Relaxed point defects in Sr2Pt2Sn (Fdd2)

Each is one defect in a periodic cell, named by the atoms that it adds and removes. Nearby atoms may have rearranged, and its site needn't be the most stable one. Unless it was free, the lattice is the bulk crystal's, which may come from another functional.

One Sr vacancy (Pt20Sn10Sr19), relaxed in r2SCAN:
49
Lattice="0 8.2968 -14.8616 -5.1607 0 -14.8616 0 0 29.7231" pbc="T T T"
Sr -3.423 7.521 -20.714
Pt -3.428 6.225 -17.697
Sr -4.255 3.38 -16.282
Sr -3.264 7.54 -14.517
Pt -4.206 2.106 -13.437
Sn -2.596 4.248 -13.207
Pt -3.833 5.982 -11.6
Sr -4.517 3.119 -10.453
Sr -0.953 4.912 -10.373
Sr -3.378 7.629 -8.973
Pt -4.299 2.116 -7.315
Sn -2.589 4.158 -7.32
Pt -0.914 6.246 -7.338
Pt -3.451 6.248 -5.867
Pt -1.691 2.089 -5.83
Sr -4.286 3.359 -4.396
Sr -0.832 4.966 -4.396
Sr -1.69 0.778 -2.864
Sr -3.388 7.502 -2.909
Sn -5.098 0.019 -2.81
Pt -4.233 2.09 -1.373
Sn -2.511 4.132 -1.406
Pt -0.793 6.216 -1.4
Pt -1.566 2.093 0.045
Pt -3.327 6.238 0.033
Sn -5.112 8.265 0.119
Sr -0.907 4.963 1.545
Sr -4.164 3.138 1.62
Sr -3.618 7.597 3.081
Pt -4.369 2.107 4.61
Sn -2.68 4.169 4.608
Pt -1.068 6.296 4.622
Sn -0.051 0.054 6.109
Pt -1.766 2.14 6.124
Pt -3.548 6.258 6.077
Sr -4.325 3.387 7.512
Sr -0.837 4.981 7.465
Sn -5.147 0.015 9.029
Sr -1.737 0.824 8.999
Pt -4.274 2.102 10.49
Sn -2.56 4.174 10.527
Pt -0.844 6.224 10.492
Pt -1.678 2.065 11.975
Sr -0.791 4.904 13.432
Sr -1.689 0.762 14.938
Pt -0.578 5.937 16.242
Pt -1.79 2.052 17.893
Sn -0.06 0.022 18.002
Sr -1.754 0.835 20.891
